Relaxed crystal structures

La3Ag4Zn2As6 (P31m), relaxed in r2SCAN:
{"group": "P31m", "cell": {"a": 7.522, "c": 7.007}, "sites": [["La", "3c", 0.6701, 0, 0], ["Ag", "3c", 0.3284, 0, 0.3567], ["Ag", "1a", 0, 0, 0.6291], ["Zn", "2b", "1/3", "2/3", 0.6201], ["As", "3c", 0.3457, 0, 0.7432], ["As", "1a", 0, 0, 0.2386], ["As", "2b", "1/3", "2/3", 0.2513]]}

La3Mg2Ag4As6 (P31m), relaxed in r2SCAN:
{"group": "P31m", "cell": {"a": 7.59, "c": 7.118}, "sites": [["La", "3c", 0.6711, 0, 0], ["Ag", "3c", 0.3302, 0, 0.3571], ["Ag", "1a", 0, 0, 0.6249], ["Mg", "2b", "1/3", "2/3", 0.608], ["As", "3c", 0.3405, 0, 0.7464], ["As", "1a", 0, 0, 0.239], ["As", "2b", "1/3", "2/3", 0.2369]]}

LiLa3Mg2Ag3As6 (P31m), relaxed in r2SCAN:
{"group": "P31m", "cell": {"a": 7.58, "c": 7.111}, "sites": [["La", "3c", 0.67, 0, 0], ["Ag", "3c", 0.3297, 0, 0.3573], ["Li", "1a", 0, 0, 0.6095], ["Mg", "2b", "1/3", "2/3", 0.61], ["As", "3c", 0.3363, 0, 0.7442], ["As", "1a", 0, 0, 0.2387], ["As", "2b", "1/3", "2/3", 0.2374]]}

CaLa2Mg3Ag3As6 (P31m), relaxed in r2SCAN:
{"group": "P31m", "cell": {"a": 7.523, "c": 7.171}, "sites": [["Ca", "1a", 0, 0, 0], ["La", "2b", "1/3", "2/3", 0.005], ["Ag", "3c", 0.3368, 0, 0.3577], ["Mg", "3c", 0.6682, 0, 0.6098], ["As", "3c", 0.3337, 0, 0.7465], ["As", "3c", 0.6704, 0, 0.2395]]}

LaMgAgAs2 (P3m1), relaxed in r2SCAN:
{"group": "P3m1", "cell": {"a": 4.39, "c": 7.143}, "sites": [["La", "1a", 0, 0, 0], ["Ag", "1b", "1/3", "2/3", 0.3485], ["As", "1b", "1/3", "2/3", 0.7365], ["Mg", "1c", "2/3", "1/3", 0.5986], ["As", "1c", "2/3", "1/3", 0.2269]]}

Li4La3Ag4As6 (Cm), relaxed in r2SCAN:
{"group": "Cm", "cell": {"a": 7.615, "b": 13.115, "c": 7.11, "beta": 90.28}, "sites": [["La", "2a", 0.6667, 0, 0], ["La", "4b", 0.6646, 0.3342, -0.0018], ["Ag", "2a", 0.3466, 0, 0.3576], ["Ag", "4b", 0.3274, 0.3374, 0.3589], ["As", "2a", 0.3262, 0, 0.7423], ["As", "4b", 0.3335, 0.3236, 0.7441], ["Ag", "2a", -0.0285, 0, 0.6428], ["Li", "4b", 0.0144, 0.3486, 0.6211], ["As", "2a", 0.004, 0, 0.2448], ["As", "4b", -0.0022, 0.3312, 0.2439], ["Li", "4b", 0.6655, 0.3354, 0.5085]]}

LiLa3Mg2Ag3As6 (P31m), relaxed in PBEsol:
{"group": "P31m", "cell": {"a": 7.507, "c": 7.002}, "sites": [["La", "3c", 0.6697, 0, 0], ["Ag", "3c", 0.3307, 0, 0.355], ["Li", "1a", 0, 0, 0.6092], ["Mg", "2b", "1/3", "2/3", 0.611], ["As", "3c", 0.3332, 0, 0.7443], ["As", "1a", 0, 0, 0.2376], ["As", "2b", "1/3", "2/3", 0.2337]]}

LiLa3Mg2Ag3As6 (P1), relaxed in r2SCAN:
{"group": "P1", "cell": {"a": 7.582, "b": 7.575, "c": 7.109, "alpha": 90.7, "beta": 89.81, "gamma": 119.83}, "sites": [["La", "1a", 0.667, 0, 0], ["La", "1a", -0.0126, 0.6594, 0.0005], ["La", "1a", 0.3284, 0.3307, 0.0001], ["Mg", "1a", 0.3302, 0.0072, 0.3819], ["Ag", "1a", -0.01, 0.328, 0.3687], ["Ag", "1a", 0.667, 0.6692, 0.3677], ["Li", "1a", -0.0165, -0.0079, 0.6192], ["Mg", "1a", 0.3263, 0.6528, 0.6201], ["Ag", "1a", 0.6663, 0.3314, 0.6345], ["As", "1a", 0.3222, -0.0132, 0.7513], ["As", "1a", -0.0001, 0.3285, 0.754], ["As", "1a", 0.6593, 0.6654, 0.7534], ["As", "1a", 0.0004, -0.0006, 0.2455], ["As", "1a", 0.3279, 0.6723, 0.2471], ["As", "1a", 0.6568, 0.3283, 0.2457]]}

LiLa3Mg2Ag3As6 (R3), relaxed in r2SCAN:
{"group": "R3", "cell": {"a": 7.58, "c": 21.323}, "sites": [["La", "9b", 0.6657, -0.0022, 0], ["Ag", "9b", 0.329, 0.0006, 0.1191], ["As", "9b", 0.3352, -0.0002, 0.2479], ["Li", "3a", 0, 0, 0.2026], ["Mg", "3a", 0, 0, 0.537], ["Mg", "3a", 0, 0, 0.8701], ["As", "3a", 0, 0, 0.0784], ["As", "3a", 0, 0, 0.4132], ["As", "3a", 0, 0, 0.7458]]}

LiLa3Mg2Ag3As6 (Cm), relaxed in r2SCAN:
{"group": "Cm", "cell": {"a": 7.585, "b": 13.106, "c": 7.116, "beta": 89.63}, "sites": [["La", "2a", 0.669, 0, 0], ["La", "4b", 0.6622, 0.3349, -0.0007], ["Li", "2a", 0.3216, 0, 0.3696], ["Ag", "4b", 0.3317, 0.3346, 0.3549], ["As", "2a", 0.3386, 0, 0.7439], ["As", "4b", 0.3287, 0.3301, 0.7455], ["Ag", "2a", -0.001, 0, 0.6234], ["Mg", "4b", 0.0003, 0.333, 0.6075], ["As", "2a", 0.0017, 0, 0.24], ["As", "4b", -0.0061, 0.3362, 0.238]]}
